Relaxed structures from a DFT study of Ag on Zn's site at the intrinsic stacking fault on (111) in ZnSe (F-43m)

They can include metastable forms and reference structures, such as a clean host or a free molecule. Learned potentials proposed many of the starting structures, and made any amorphous part.

A guest at one site (AgSe96Zn95, charge -1), relaxed in r2SCAN:
192
Lattice="12.0207 -6.9402 0 0 13.8803 0 0 0 26.1967" pbc="T T T"
Ag 12.019 -6.939 0.003
Se 6.012 -3.47 2.44
Se 10.024 -3.471 2.436
Se 4.003 -0.004 2.437
Se 8.014 0.001 2.445
Se 1.997 3.469 2.436
Se 6.009 3.47 2.44
Se 10.015 3.477 2.436
Se 0 6.943 2.44
Se 4.007 6.941 2.445
Se 8.019 6.936 2.436
Se 2.006 10.417 2.437
Se 0 0.001 2.593
Zn 8.023 -4.632 3.24
Zn 6.002 -1.153 3.246
Zn 10.019 -1.165 3.246
Zn 3.998 2.309 3.24
Zn 8.02 2.32 3.246
Zn 2.002 5.776 3.246
Zn 6.019 5.787 3.246
Zn 0 9.265 3.24
Zn 4.001 9.26 3.246
Zn 1.993 -1.15 3.284
Zn 0 2.301 3.284
Zn 10.028 5.791 3.284
Se 8.018 -4.628 5.709
Se 6.014 -1.16 5.713
Se 10.019 -1.151 5.713
Se 4.003 2.312 5.709
Se 8.009 2.313 5.713
Se 2.002 5.789 5.713
Se 6.007 5.78 5.713
Se 0 9.259 5.709
Se 4.012 9.253 5.713
Se 2.022 -1.167 5.752
Se 0 2.335 5.751
Se 9.999 5.773 5.751
Zn 10.021 -5.785 6.53
Zn 4.02 -2.32 6.543
Zn 8.019 -2.315 6.52
Zn 2 1.155 6.53
Zn 6.006 1.154 6.52
Zn 10.017 1.163 6.52
Zn 0 4.642 6.543
Zn 4.002 4.625 6.52
Zn 8.001 4.62 6.543
Zn 2.004 8.103 6.52
Zn 6.015 8.094 6.52
Zn 0 11.572 6.53
Se 10.016 -5.782 8.992
Se 4.015 -2.317 9
Se 8.016 -2.313 8.982
Se 2.005 1.158 8.993
Se 6.009 1.156 8.982
Se 10.017 1.159 8.982
Se 0 4.637 9
Se 4.005 4.627 8.982
Se 8.006 4.623 9
Se 2.004 8.1 8.982
Se 6.012 8.096 8.982
Se 0 11.566 8.993
Zn 6.019 -3.474 9.81
Zn 10.018 -3.468 9.807
Zn 0 0.001 9.807
Zn 4.008 0 9.807
Zn 8.014 0.001 9.801
Zn 2.003 3.472 9.807
Zn 6.003 3.466 9.81
Zn 10.016 3.47 9.807
Zn 4.007 6.941 9.801
Zn 8.013 6.94 9.807
Zn 0 6.95 9.81
Zn 2.005 10.411 9.807
Se 6.013 -3.471 12.27
Se 10.016 -3.469 12.268
Se 0 0.001 12.268
Se 4.008 0.001 12.268
Se 8.014 0.001 12.264
Se 2.004 3.471 12.268
Se 6.007 3.469 12.27
Se 10.017 3.47 12.268
Se 0 6.944 12.27
Se 4.007 6.941 12.264
Se 8.013 6.942 12.268
Se 2.003 10.41 12.268
Zn 10.017 -5.783 13.093
Zn 4.007 -2.313 13.088
Zn 8.015 -2.311 13.095
Zn 2.003 1.157 13.093
Zn 6.011 1.156 13.095
Zn 10.015 1.157 13.095
Zn 0 4.628 13.088
Zn 4.006 4.629 13.095
Zn 8.013 4.627 13.088
Zn 2.005 8.097 13.095
Zn 6.009 8.096 13.095
Zn 0 11.568 13.093
Se 10.017 -5.783 15.548
Se 4.004 -2.311 15.543
Se 2.003 1.157 15.548
Se 0 4.624 15.543
Se 8.017 4.629 15.543
Se 0 11.568 15.548
Se 8.013 -2.311 15.55
Se 6.011 1.157 15.55
Se 10.016 1.156 15.55
Se 4.007 4.629 15.55
Se 2.004 8.097 15.55
Se 6.009 8.097 15.55
Zn 6.005 -3.467 16.368
Zn 10.018 -3.47 16.372
Zn 0 0.001 16.376
Zn 4.006 0 16.373
Zn 8.014 0.001 16.379
Zn 2.003 3.471 16.373
Zn 6.015 3.474 16.368
Zn 10.017 3.471 16.373
Zn 0 6.935 16.368
Zn 4.007 6.941 16.379
Zn 8.014 6.94 16.372
Zn 2.004 10.412 16.373
Se 5.998 -3.462 18.811
Se 10.017 -3.472 18.817
Se 0 0.001 18.821
Se 4.004 0.002 18.817
Se 8.014 0.001 18.826
Se 2.003 3.468 18.817
Se 6.023 3.478 18.812
Se 10.02 3.472 18.817
Se 0 6.926 18.812
Se 4.007 6.941 18.826
Se 8.016 6.942 18.817
Se 2.001 10.412 18.817
Zn 8.001 -4.619 19.627
Zn 6.005 -1.152 19.649
Zn 10.016 -1.163 19.65
Zn 4.02 2.322 19.628
Zn 8.02 2.316 19.649
Zn 2.004 5.777 19.649
Zn 6.015 5.788 19.65
Zn 0 9.239 19.628
Zn 4 9.257 19.649
Zn 2.002 -1.155 19.656
Zn 0 2.313 19.656
Zn 10.018 5.785 19.656
Se 7.989 -4.612 22.061
Se 1.995 -1.151 22.094
Se 10.016 -1.168 22.094
Se 6 -1.149 22.094
Se 0 2.304 22.094
Se 4.03 2.328 22.062
Se 8.024 2.319 22.094
Se 2.004 5.772 22.094
Se 6.019 5.791 22.094
Se 10.025 5.789 22.094
Se 0 9.227 22.062
Se 3.996 9.259 22.094
Zn 9.988 -5.766 22.918
Zn 3.992 -2.304 22.925
Zn 8.002 -2.313 22.915
Zn 10.023 1.148 22.915
Zn 2.031 1.173 22.919
Zn 6.016 1.168 22.915
Zn 0 4.61 22.925
Zn 4.018 4.627 22.916
Zn 8.028 4.636 22.925
Zn 1.997 8.088 22.915
Zn 6.004 8.108 22.915
Zn 0 11.535 22.919
Se 9.91 -5.721 25.317
Se 2.109 1.218 25.318
Se 0 11.445 25.318
Se 3.994 -2.305 25.372
Se 7.988 -2.294 25.363
Se 10.014 1.127 25.363
Se 6.039 1.169 25.363
Se 0 4.612 25.372
Se 4.032 4.645 25.363
Se 8.027 4.635 25.372
Se 2.007 8.066 25.363
Se 5.981 8.11 25.363
Zn 5.994 -3.46 26.174
Zn 9.989 -3.475 26.163
Zn 4.015 0.027 26.163
Zn 8.014 0.001 26.182
Zn 10.036 3.45 26.163
Zn 2.03 3.465 26.163
Zn 6.026 3.48 26.174
Zn 0 6.922 26.174
Zn 4.007 6.94 26.182
Zn 8.004 6.968 26.163
Zn 1.985 10.39 26.164
